Relaxed structures from a DFT study of Mo(C6H6)(CO)3 adsorbed on Mo(110) precovered with 11.4 O per nm²

They can include metastable forms and reference structures, such as a clean host or a free molecule. Learned potentials proposed many of the starting structures, and made any amorphous part.

A slab (C9H6Mo101O23), relaxed in rev-vdW-DF2 with the first 50 atoms held:
139
Lattice="13.6343 0 0 -4.5448 12.8545 0 0 0 27.5" pbc="T T F"
Mo 0 0 6
Mo 2.727 0 6
Mo 5.454 0 6
Mo 8.181 0 6
Mo 10.907 0 6
Mo -0.909 2.571 6
Mo 1.818 2.571 6
Mo 4.545 2.571 6
Mo 7.272 2.571 6
Mo 9.998 2.571 6
Mo -1.818 5.142 6
Mo 0.909 5.142 6
Mo 3.636 5.142 6
Mo 6.363 5.142 6
Mo 9.089 5.142 6
Mo -2.727 7.713 6
Mo 0 7.713 6
Mo 2.727 7.713 6
Mo 5.454 7.713 6
Mo 8.181 7.713 6
Mo -3.636 10.284 6
Mo -0.909 10.284 6
Mo 1.818 10.284 6
Mo 4.545 10.284 6
Mo 7.272 10.284 6
Mo 0.909 1.286 8.226
Mo 3.636 1.286 8.226
Mo 6.363 1.286 8.226
Mo 9.089 1.286 8.226
Mo 11.816 1.286 8.226
Mo 0 3.856 8.226
Mo 2.727 3.856 8.226
Mo 5.454 3.856 8.226
Mo 8.181 3.856 8.226
Mo 10.907 3.856 8.226
Mo -0.909 6.427 8.226
Mo 1.818 6.427 8.226
Mo 4.545 6.427 8.226
Mo 7.272 6.427 8.226
Mo 9.999 6.427 8.226
Mo -1.818 8.998 8.226
Mo 0.909 8.998 8.226
Mo 3.636 8.998 8.226
Mo 6.363 8.998 8.226
Mo 9.089 8.998 8.226
Mo -2.727 11.569 8.226
Mo 0 11.569 8.226
Mo 2.727 11.569 8.226
Mo 5.454 11.569 8.226
Mo 8.181 11.569 8.226
Mo 2.731 0.033 10.437
Mo 7.311 2.467 10.439
Mo 1.827 2.606 10.44
Mo 4.573 2.55 10.44
Mo 0.905 5.166 10.448
Mo 2.742 7.677 10.448
Mo -2.738 7.793 10.433
Mo 1.825 10.242 10.437
Mo 4.579 10.194 10.433
Mo 7.298 10.234 10.442
Mo -3.638 10.369 10.43
Mo 3.667 12.744 10.439
Mo 0.01 0.039 10.476
Mo 10.047 2.521 10.491
Mo 12.707 2.602 10.495
Mo 3.656 5.113 10.453
Mo 6.407 5.061 10.45
Mo 9.138 5.099 10.47
Mo 11.787 5.164 10.506
Mo 5.497 7.627 10.481
Mo 0.001 7.715 10.452
Mo 8.201 7.69 10.52
Mo -0.916 10.309 10.454
Mo 0.919 12.818 10.456
Mo 6.407 12.8 10.475
Mo 9.197 0.865 12.642
Mo 1.027 1.433 12.647
Mo 8.317 3.422 12.644
Mo -1.824 9.077 12.632
Mo 5.59 11.138 12.649
Mo 0.097 11.583 12.632
Mo 6.485 1.108 12.711
Mo 3.749 1.293 12.673
Mo 5.578 3.668 12.694
Mo 2.831 3.841 12.694
Mo 0.075 4.015 12.677
Mo 7.362 5.999 12.692
Mo 4.629 6.233 12.716
Mo 1.907 6.405 12.698
Mo -0.867 6.588 12.677
Mo 10.009 6.732 12.681
Mo 3.7 8.821 12.685
Mo 0.95 9.019 12.681
Mo 9.079 9.407 12.68
Mo 2.842 11.393 12.7
Mo 6.406 8.602 12.757
Mo -2.61 11.709 12.823
Mo 8.136 11.948 12.774
Mo 11.695 1.654 12.909
Mo 10.84 4.238 13.022
O 9.035 5.067 13.675
O 7.341 10.301 13.686
O 6.253 12.807 13.697
O 9.893 2.469 13.78
O 7.792 0.134 13.91
O 5.009 0.288 13.876
O 2.323 0.538 13.881
O 13.196 0.685 13.853
O 6.9 2.713 13.903
O 4.133 2.886 13.895
O 1.363 3.049 13.865
O 12.305 3.252 13.905
O 5.926 5.233 13.918
O 3.183 5.446 13.915
O 0.424 5.646 13.88
C 8.566 7.806 13.921
O 4.937 7.861 13.924
O 2.248 8.049 13.877
O -0.472 8.235 13.86
O 4.147 10.441 13.891
O 1.327 10.636 13.875
O 7.327 7.444 14.258
C -2.85 9.899 14.358
C 11.141 6.411 14.518
O -2.645 11.099 14.79
O 11.289 5.27 14.995
Mo 10.169 8.149 15.144
H 7.501 8.968 16.463
H 8.049 6.534 16.737
C 8.514 8.665 16.733
H 9.308 10.686 16.721
C 8.823 7.286 16.895
C 9.529 9.631 16.888
C -2.765 9.236 17.147
H 10.397 5.842 17.24
C 10.145 6.901 17.187
H -1.98 9.991 17.187
C -2.454 7.867 17.297
H -1.425 7.548 17.462

A slab (C9H6Mo101O23), relaxed in rev-vdW-DF2 with the first 50 atoms held:
139
Lattice="13.6343 0 0 -4.5448 12.8545 0 0 0 27.5" pbc="T T F"
Mo 0 0 6
Mo 2.727 0 6
Mo 5.454 0 6
Mo 8.181 0 6
Mo 10.907 0 6
Mo -0.909 2.571 6
Mo 1.818 2.571 6
Mo 4.545 2.571 6
Mo 7.272 2.571 6
Mo 9.998 2.571 6
Mo -1.818 5.142 6
Mo 0.909 5.142 6
Mo 3.636 5.142 6
Mo 6.363 5.142 6
Mo 9.089 5.142 6
Mo -2.727 7.713 6
Mo 0 7.713 6
Mo 2.727 7.713 6
Mo 5.454 7.713 6
Mo 8.181 7.713 6
Mo -3.636 10.284 6
Mo -0.909 10.284 6
Mo 1.818 10.284 6
Mo 4.545 10.284 6
Mo 7.272 10.284 6
Mo 0.909 1.286 8.226
Mo 3.636 1.286 8.226
Mo 6.363 1.286 8.226
Mo 9.089 1.286 8.226
Mo 11.816 1.286 8.226
Mo 0 3.856 8.226
Mo 2.727 3.856 8.226
Mo 5.454 3.856 8.226
Mo 8.181 3.856 8.226
Mo 10.907 3.856 8.226
Mo -0.909 6.427 8.226
Mo 1.818 6.427 8.226
Mo 4.545 6.427 8.226
Mo 7.272 6.427 8.226
Mo 9.999 6.427 8.226
Mo -1.818 8.998 8.226
Mo 0.909 8.998 8.226
Mo 3.636 8.998 8.226
Mo 6.363 8.998 8.226
Mo 9.089 8.998 8.226
Mo -2.727 11.569 8.226
Mo 0 11.569 8.226
Mo 2.727 11.569 8.226
Mo 5.454 11.569 8.226
Mo 8.181 11.569 8.226
Mo 8.153 0.102 10.441
Mo 1.817 2.505 10.425
Mo 9.981 2.607 10.441
Mo 12.71 2.55 10.439
Mo 7.235 2.655 10.434
Mo 0.91 5.074 10.423
Mo 9.993 10.25 10.438
Mo 4.51 10.384 10.442
Mo -1.802 12.812 10.449
Mo 10.897 0.036 10.464
Mo 5.42 0.051 10.47
Mo 4.503 2.625 10.462
Mo 11.807 5.135 10.452
Mo 3.62 5.163 10.519
Mo 6.315 5.224 10.481
Mo 9.068 5.176 10.451
Mo 0.034 7.688 10.514
Mo 8.16 7.744 10.455
Mo 10.912 7.682 10.454
Mo 2.678 7.758 10.463
Mo 5.416 7.795 10.452
Mo -0.889 10.248 10.495
Mo 1.772 10.328 10.486
Mo 7.251 10.318 10.451
Mo 9.088 12.835 10.451
Mo 6.239 1.691 12.641
Mo -0.089 3.767 12.648
Mo 3.505 9.409 12.637
Mo -2.833 11.421 12.637
Mo 2.632 11.968 12.638
Mo 0.847 1.114 12.65
Mo 11.698 1.298 12.658
Mo 8.988 1.467 12.716
Mo 10.802 3.869 12.678
Mo 8.085 4.033 12.69
Mo 1.836 6.086 12.657
Mo -0.955 6.247 12.723
Mo 9.904 6.455 12.714
Mo 7.184 6.621 12.715
Mo 4.46 6.823 12.674
Mo -1.885 8.83 12.69
Mo 8.985 9.025 12.696
Mo 6.246 9.184 12.703
Mo 8.069 11.581 12.694
Mo 5.344 11.749 12.725
Mo 3.722 0.867 12.781
Mo 2.697 3.321 12.8
Mo 5.389 4.228 12.767
Mo 0.147 11.159 12.907
Mo 0.996 8.572 13.08
O 5.583 0.016 13.701
O 4.503 2.527 13.711
O 2.82 7.739 13.662
O 1.939 10.354 13.786
O -1.359 12.131 13.844
O 10.464 2.245 13.898
O 7.66 2.409 13.893
O -1.413 4.602 13.906
O 9.522 4.824 13.894
O 6.85 4.997 13.923
O -2.267 7.226 13.909
O 8.622 7.425 13.918
O 5.882 7.611 13.914
O -0.489 9.586 13.92
O -3.18 9.816 13.861
O 7.692 9.985 13.905
O 4.919 10.14 13.899
O -4.075 12.417 13.86
O 6.805 12.579 13.897
O 4.027 12.719 13.914
C 3.2 5.014 13.952
C 1.071 2.923 14.194
O -0.05 2.172 14.253
O 4.441 5.376 14.267
C 0.543 6.531 14.393
O 0.612 7.647 15.001
Mo 1.505 4.723 15.055
H 3.53 3.003 16.635
H 1.191 2.114 16.817
C 2.697 3.686 16.808
H 3.948 5.472 16.811
C 1.372 3.187 16.901
C 2.933 5.084 16.902
H -0.743 3.687 17.007
C 0.277 4.072 17.019
C 0.516 5.466 17.079
C 1.847 5.963 17.072
H -0.32 6.164 17.124
H 2.015 7.04 17.07

A slab (C9H6Mo101O23), relaxed in rev-vdW-DF2 with the first 50 atoms held:
139
Lattice="13.6343 0 0 -4.5448 12.8545 0 0 0 27.5" pbc="T T F"
Mo 0 0 6
Mo 2.727 0 6
Mo 5.454 0 6
Mo 8.181 0 6
Mo 10.907 0 6
Mo -0.909 2.571 6
Mo 1.818 2.571 6
Mo 4.545 2.571 6
Mo 7.272 2.571 6
Mo 9.998 2.571 6
Mo -1.818 5.142 6
Mo 0.909 5.142 6
Mo 3.636 5.142 6
Mo 6.363 5.142 6
Mo 9.089 5.142 6
Mo -2.727 7.713 6
Mo 0 7.713 6
Mo 2.727 7.713 6
Mo 5.454 7.713 6
Mo 8.181 7.713 6
Mo -3.636 10.284 6
Mo -0.909 10.284 6
Mo 1.818 10.284 6
Mo 4.545 10.284 6
Mo 7.272 10.284 6
Mo 0.909 1.286 8.226
Mo 3.636 1.286 8.226
Mo 6.363 1.286 8.226
Mo 9.089 1.286 8.226
Mo 11.816 1.286 8.226
Mo 0 3.856 8.226
Mo 2.727 3.856 8.226
Mo 5.454 3.856 8.226
Mo 8.181 3.856 8.226
Mo 10.907 3.856 8.226
Mo -0.909 6.427 8.226
Mo 1.818 6.427 8.226
Mo 4.545 6.427 8.226
Mo 7.272 6.427 8.226
Mo 9.999 6.427 8.226
Mo -1.818 8.998 8.226
Mo 0.909 8.998 8.226
Mo 3.636 8.998 8.226
Mo 6.363 8.998 8.226
Mo 9.089 8.998 8.226
Mo -2.727 11.569 8.226
Mo 0 11.569 8.226
Mo 2.727 11.569 8.226
Mo 5.454 11.569 8.226
Mo 8.181 11.569 8.226
Mo 8.178 0.027 10.441
Mo 12.755 2.473 10.436
Mo 10.012 2.561 10.415
Mo -1.788 5.058 10.425
Mo 9.108 5.126 10.449
Mo -2.697 7.631 10.444
Mo 0.017 7.683 10.425
Mo 2.7 7.748 10.444
Mo 5.457 7.73 10.442
Mo 10.027 10.197 10.442
Mo 1.786 10.338 10.431
Mo -4.507 12.76 10.43
Mo 6.377 12.81 10.431
Mo 5.442 0.05 10.525
Mo 1.88 2.521 10.494
Mo 4.554 2.593 10.529
Mo 7.286 2.587 10.462
Mo 0.945 5.097 10.47
Mo 3.62 5.169 10.495
Mo 6.377 5.157 10.45
Mo 8.199 7.687 10.457
Mo -0.864 10.253 10.465
Mo 4.544 10.302 10.482
Mo 7.282 10.251 10.462
Mo -1.762 12.814 10.479
Mo 1.047 0.915 12.629
Mo 11.962 1.145 12.627
Mo 9.239 1.296 12.61
Mo 0.096 3.472 12.636
Mo -0.826 6.031 12.617
Mo 4.613 6.573 12.65
Mo -1.706 8.614 12.645
Mo 3.638 9.091 12.61
Mo -2.608 11.187 12.612
Mo 11.006 3.699 12.686
Mo 8.295 3.845 12.691
Mo 5.559 3.983 12.681
Mo 10.1 6.266 12.706
Mo 7.371 6.414 12.701
Mo 9.198 8.851 12.708
Mo 6.459 8.974 12.702
Mo 0.853 9.322 12.717
Mo 8.229 11.431 12.726
Mo 5.513 11.598 12.718
Mo 2.745 11.66 12.663
Mo 1.694 6.849 12.781
Mo 6.493 1.401 12.861
Mo 2.577 4.32 12.915
Mo -0.064 11.981 12.919
Mo 3.532 1.767 13.035
O 2.624 0.002 13.677
O 0.796 5.113 13.687
O -0.011 7.654 13.659
O -1.049 10.281 13.684
O 1.673 2.594 13.764
O 4.934 8.201 13.838
O 4.066 10.604 13.796
O 13.214 0.203 13.87
O 12.307 2.701 13.871
O 9.585 2.862 13.882
O 6.864 3.104 13.939
O 4.063 3.527 13.904
O 11.426 5.301 13.899
O 8.663 5.452 13.905
O 5.9 5.64 13.867
O 3.106 6.019 13.893
O 10.524 7.881 13.897
O 7.745 8.039 13.904
O 9.592 10.475 13.887
O 6.791 10.623 13.919
C 8.062 0.247 14.134
O 9.396 0.166 14.384
C 1.458 10.91 14.363
C 4.993 0.888 14.59
O 1.332 9.697 14.724
O 4.006 1.456 15.103
Mo 1.941 12.626 15.269
H 4.592 11.804 16.727
H 8.633 1.397 16.845
C 7.839 0.672 17.03
H 2.75 10.133 16.985
C 3.582 12.137 16.969
C 2.543 11.197 17.106
C 6.517 1.109 17.263
H 6.286 2.175 17.256
C 1.212 11.634 17.336
C 5.475 0.159 17.422
H 0.404 10.904 17.394
H 4.448 0.502 17.543

A slab (C9H6Mo101O23), relaxed in rev-vdW-DF2 with the first 50 atoms held:
139
Lattice="13.6343 0 0 -4.5448 12.8545 0 0 0 27.5" pbc="T T F"
Mo 0 0 6
Mo 2.727 0 6
Mo 5.454 0 6
Mo 8.181 0 6
Mo 10.907 0 6
Mo -0.909 2.571 6
Mo 1.818 2.571 6
Mo 4.545 2.571 6
Mo 7.272 2.571 6
Mo 9.998 2.571 6
Mo -1.818 5.142 6
Mo 0.909 5.142 6
Mo 3.636 5.142 6
Mo 6.363 5.142 6
Mo 9.089 5.142 6
Mo -2.727 7.713 6
Mo 0 7.713 6
Mo 2.727 7.713 6
Mo 5.454 7.713 6
Mo 8.181 7.713 6
Mo -3.636 10.284 6
Mo -0.909 10.284 6
Mo 1.818 10.284 6
Mo 4.545 10.284 6
Mo 7.272 10.284 6
Mo 0.909 1.286 8.226
Mo 3.636 1.286 8.226
Mo 6.363 1.286 8.226
Mo 9.089 1.286 8.226
Mo 11.816 1.286 8.226
Mo 0 3.856 8.226
Mo 2.727 3.856 8.226
Mo 5.454 3.856 8.226
Mo 8.181 3.856 8.226
Mo 10.907 3.856 8.226
Mo -0.909 6.427 8.226
Mo 1.818 6.427 8.226
Mo 4.545 6.427 8.226
Mo 7.272 6.427 8.226
Mo 9.999 6.427 8.226
Mo -1.818 8.998 8.226
Mo 0.909 8.998 8.226
Mo 3.636 8.998 8.226
Mo 6.363 8.998 8.226
Mo 9.089 8.998 8.226
Mo -2.727 11.569 8.226
Mo 0 11.569 8.226
Mo 2.727 11.569 8.226
Mo 5.454 11.569 8.226
Mo 8.181 11.569 8.226
Mo 2.731 0.033 10.437
Mo 7.311 2.467 10.439
Mo 1.827 2.605 10.44
Mo 4.573 2.55 10.44
Mo 0.906 5.165 10.447
Mo 2.742 7.677 10.448
Mo -2.739 7.793 10.433
Mo 1.825 10.242 10.437
Mo 4.578 10.194 10.433
Mo 7.298 10.234 10.442
Mo -3.638 10.369 10.43
Mo 3.667 12.744 10.439
Mo 0.01 0.039 10.476
Mo 10.047 2.521 10.491
Mo 12.707 2.602 10.495
Mo 3.656 5.113 10.453
Mo 6.407 5.061 10.45
Mo 9.138 5.1 10.471
Mo 11.788 5.164 10.505
Mo 5.497 7.627 10.48
Mo 0.001 7.715 10.452
Mo 8.202 7.69 10.521
Mo -0.916 10.309 10.454
Mo 0.919 12.818 10.456
Mo 6.407 12.799 10.475
Mo 9.197 0.865 12.642
Mo 1.027 1.433 12.647
Mo 8.316 3.422 12.645
Mo -1.825 9.075 12.632
Mo 5.59 11.138 12.649
Mo 0.097 11.583 12.633
Mo 6.485 1.108 12.711
Mo 3.749 1.294 12.673
Mo 5.578 3.668 12.694
Mo 2.831 3.841 12.694
Mo 0.075 4.015 12.676
Mo 7.363 5.999 12.693
Mo 4.629 6.233 12.715
Mo 1.908 6.405 12.697
Mo -0.865 6.585 12.674
Mo 10.01 6.733 12.683
Mo 3.7 8.821 12.685
Mo 0.949 9.019 12.681
Mo 9.079 9.409 12.681
Mo 2.842 11.393 12.7
Mo 6.406 8.602 12.755
Mo -2.609 11.71 12.824
Mo 8.136 11.949 12.774
Mo 11.695 1.654 12.909
Mo 10.839 4.238 13.018
O 9.038 5.066 13.675
O 7.339 10.302 13.686
O 6.254 12.807 13.697
O 9.893 2.469 13.78
O 7.792 0.134 13.91
O 5.009 0.288 13.876
O 2.323 0.539 13.882
O 13.196 0.685 13.854
O 6.9 2.714 13.903
O 4.133 2.886 13.895
O 1.363 3.049 13.865
O 12.304 3.254 13.904
O 5.927 5.233 13.918
O 3.183 5.447 13.915
O 0.424 5.646 13.879
C 8.563 7.807 13.919
O 4.937 7.862 13.923
O 2.248 8.048 13.877
O -0.473 8.23 13.858
O 4.147 10.441 13.89
O 1.327 10.636 13.875
O 7.324 7.445 14.256
C -2.846 9.9 14.359
C 11.131 6.416 14.53
O -2.633 11.098 14.791
O 11.294 5.279 15.004
Mo 10.161 8.155 15.147
H 7.514 9.06 16.455
H 7.975 6.607 16.723
C 8.514 8.721 16.73
H 9.379 10.713 16.733
C 8.774 7.331 16.887
C 9.562 9.65 16.895
H 10.295 5.831 17.231
C 10.081 6.899 17.183
C -2.748 9.207 17.159
H -1.937 9.935 17.207
C -2.485 7.828 17.301
H -1.469 7.472 17.468

A slab (C9H6Mo101O23), relaxed in rev-vdW-DF2 with the first 50 atoms held:
139
Lattice="13.6343 0 0 -4.5448 12.8545 0 0 0 27.5" pbc="T T F"
Mo 0 0 6
Mo 2.727 0 6
Mo 5.454 0 6
Mo 8.181 0 6
Mo 10.907 0 6
Mo -0.909 2.571 6
Mo 1.818 2.571 6
Mo 4.545 2.571 6
Mo 7.272 2.571 6
Mo 9.998 2.571 6
Mo -1.818 5.142 6
Mo 0.909 5.142 6
Mo 3.636 5.142 6
Mo 6.363 5.142 6
Mo 9.089 5.142 6
Mo -2.727 7.713 6
Mo 0 7.713 6
Mo 2.727 7.713 6
Mo 5.454 7.713 6
Mo 8.181 7.713 6
Mo -3.636 10.284 6
Mo -0.909 10.284 6
Mo 1.818 10.284 6
Mo 4.545 10.284 6
Mo 7.272 10.284 6
Mo 0.909 1.286 8.226
Mo 3.636 1.286 8.226
Mo 6.363 1.286 8.226
Mo 9.089 1.286 8.226
Mo 11.816 1.286 8.226
Mo 0 3.856 8.226
Mo 2.727 3.856 8.226
Mo 5.454 3.856 8.226
Mo 8.181 3.856 8.226
Mo 10.907 3.856 8.226
Mo -0.909 6.427 8.226
Mo 1.818 6.427 8.226
Mo 4.545 6.427 8.226
Mo 7.272 6.427 8.226
Mo 9.999 6.427 8.226
Mo -1.818 8.998 8.226
Mo 0.909 8.998 8.226
Mo 3.636 8.998 8.226
Mo 6.363 8.998 8.226
Mo 9.089 8.998 8.226
Mo -2.727 11.569 8.226
Mo 0 11.569 8.226
Mo 2.727 11.569 8.226
Mo 5.454 11.569 8.226
Mo 8.181 11.569 8.226
Mo 2.724 0.047 10.43
Mo 1.818 2.614 10.444
Mo -1.796 5.134 10.436
Mo -0.007 7.755 10.431
Mo -3.591 10.257 10.448
Mo -0.915 10.33 10.431
Mo -4.487 12.813 10.435
Mo 5.451 0.001 10.484
Mo 7.284 2.528 10.464
Mo 10.035 2.484 10.453
Mo -0.858 2.552 10.483
Mo 4.549 2.584 10.471
Mo 6.375 5.104 10.462
Mo 9.121 5.061 10.456
Mo 0.894 5.171 10.472
Mo 3.634 5.158 10.461
Mo 8.224 7.63 10.472
Mo -2.687 7.697 10.458
Mo 2.719 7.713 10.481
Mo 5.476 7.676 10.464
Mo 4.567 10.245 10.47
Mo 7.315 10.207 10.463
Mo 1.815 10.284 10.481
Mo 3.655 12.812 10.467
Mo 6.428 12.776 10.476
Mo 12.017 0.964 12.634
Mo 3.696 1.424 12.65
Mo 9.207 1.086 12.717
Mo 6.472 1.263 12.73
Mo 1.026 1.524 12.705
Mo 10.96 3.448 12.673
Mo 8.269 3.658 12.721
Mo 5.538 3.835 12.726
Mo 2.758 4.024 12.697
Mo -0.079 4.075 12.68
Mo 10.105 5.999 12.687
Mo 7.387 6.229 12.718
Mo 4.63 6.397 12.71
Mo 1.813 6.604 12.674
Mo -0.912 6.667 12.661
Mo 9.224 8.568 12.708
Mo 6.49 8.812 12.721
Mo 3.741 8.986 12.706
Mo -1.801 9.243 12.655
Mo 0.896 9.168 12.671
Mo 8.337 11.13 12.666
Mo 5.596 11.401 12.736
Mo 2.841 11.551 12.72
Mo 0.005 11.722 12.668
Mo -2.714 11.832 12.662
O -2.583 7.61 13.649
O -3.502 10.209 13.638
O -4.487 12.837 13.632
O -1.688 4.993 13.654
O 1.238 3.152 13.849
O 10.621 0.192 13.863
O 7.762 0.311 13.936
O 4.954 0.449 13.869
O 9.618 2.705 13.924
O 6.83 2.88 13.938
O 4.04 3.005 13.875
O 8.706 5.273 13.927
O 5.918 5.459 13.93
O 3.101 5.66 13.892
O 7.807 7.838 13.925
O 5.023 8.03 13.911
O 2.207 8.209 13.864
O 6.92 10.43 13.919
O 4.135 10.601 13.921
O 1.31 10.758 13.861
H 5.689 6.655 15.931
H 3.684 8.147 15.967
O 8.846 9.375 16.358
O 5.235 11.984 16.583
C 5.355 7.096 16.869
C 4.221 7.935 16.891
C 7.799 9.309 16.855
C 5.552 10.949 16.994
Mo 6.051 9.194 17.78
H 6.939 6.177 18.053
C 6.063 6.823 18.075
C 3.79 8.517 18.117
H 2.923 9.177 18.128
C 6.926 10.248 19.19
C 5.647 7.413 19.284
C 4.498 8.264 19.307
O 7.429 10.847 20.049
H 6.201 7.226 20.203
H 4.182 8.723 20.242

A slab (Mo100O20), relaxed in rev-vdW-DF2 with the first 50 atoms held:
120
Lattice="13.6343 0 0 -4.5448 12.8545 0 0 0 27.5" pbc="T T F"
Mo 0 0 6
Mo 2.727 0 6
Mo 5.454 0 6
Mo 8.181 0 6
Mo 10.907 0 6
Mo -0.909 2.571 6
Mo 1.818 2.571 6
Mo 4.545 2.571 6
Mo 7.272 2.571 6
Mo 9.998 2.571 6
Mo -1.818 5.142 6
Mo 0.909 5.142 6
Mo 3.636 5.142 6
Mo 6.363 5.142 6
Mo 9.089 5.142 6
Mo -2.727 7.713 6
Mo 0 7.713 6
Mo 2.727 7.713 6
Mo 5.454 7.713 6
Mo 8.181 7.713 6
Mo -3.636 10.284 6
Mo -0.909 10.284 6
Mo 1.818 10.284 6
Mo 4.545 10.284 6
Mo 7.272 10.284 6
Mo 0.909 1.286 8.226
Mo 3.636 1.286 8.226
Mo 6.363 1.286 8.226
Mo 9.089 1.286 8.226
Mo 11.816 1.286 8.226
Mo 0 3.856 8.226
Mo 2.727 3.856 8.226
Mo 5.454 3.856 8.226
Mo 8.181 3.856 8.226
Mo 10.907 3.856 8.226
Mo -0.909 6.427 8.226
Mo 1.818 6.427 8.226
Mo 4.545 6.427 8.226
Mo 7.272 6.427 8.226
Mo 9.999 6.427 8.226
Mo -1.818 8.998 8.226
Mo 0.909 8.998 8.226
Mo 3.636 8.998 8.226
Mo 6.363 8.998 8.226
Mo 9.089 8.998 8.226
Mo -2.727 11.569 8.226
Mo 0 11.569 8.226
Mo 2.727 11.569 8.226
Mo 5.454 11.569 8.226
Mo 8.181 11.569 8.226
Mo 9.143 5.124 10.444
Mo -2.721 7.773 10.421
Mo 4.57 10.193 10.447
Mo 7.276 10.243 10.412
Mo 9.964 10.336 10.439
Mo 3.669 12.756 10.443
Mo -0.012 0.033 10.479
Mo 2.725 0.007 10.46
Mo 4.566 2.55 10.468
Mo 7.313 2.497 10.45
Mo 10.056 2.533 10.483
Mo 1.83 2.598 10.45
Mo 12.711 2.596 10.528
Mo 3.661 5.116 10.463
Mo 6.419 5.077 10.468
Mo -1.811 5.166 10.469
Mo 0.915 5.155 10.457
Mo 5.483 7.631 10.467
Mo 0.006 7.71 10.464
Mo 2.737 7.674 10.461
Mo 8.209 7.705 10.458
Mo 1.83 10.238 10.458
Mo -0.908 10.287 10.451
Mo 0.92 12.82 10.465
Mo 6.41 12.807 10.48
Mo 9.201 0.861 12.64
Mo 8.305 3.454 12.639
Mo 7.428 6.136 12.635
Mo 10.035 6.675 12.62
Mo -1.855 9.143 12.586
Mo 9.082 9.166 12.577
Mo -2.617 11.657 12.629
Mo 6.494 1.134 12.719
Mo 3.749 1.286 12.714
Mo 1.023 1.413 12.674
Mo 5.58 3.707 12.733
Mo 2.826 3.839 12.721
Mo 0.072 4.002 12.693
Mo 4.648 6.247 12.717
Mo 1.901 6.407 12.716
Mo -0.911 6.585 12.665
Mo 6.428 8.626 12.699
Mo 3.709 8.815 12.712
Mo 0.943 9.023 12.714
Mo 5.599 11.142 12.655
Mo 2.846 11.391 12.714
Mo 0.121 11.59 12.653
Mo 10.853 4.21 12.801
Mo 8.18 11.896 12.798
Mo 11.707 1.642 12.97
O 7.489 10.165 13.619
O 9.913 2.507 13.699
O 9.13 5.16 13.657
O 6.246 12.792 13.722
O 2.299 0.336 13.849
O -0.594 8.235 13.832
O 7.793 0.15 13.907
O 5.031 0.296 13.894
O 13.204 0.653 13.862
O 6.902 2.741 13.918
O 4.138 2.887 13.921
O 1.363 3.028 13.894
O 12.238 3.345 13.93
O 6.056 5.349 13.878
O 3.2 5.463 13.923
O 0.373 5.659 13.872
O 5.08 7.876 13.914
O 2.252 8.05 13.901
O 4.158 10.438 13.894
O 1.345 10.636 13.898
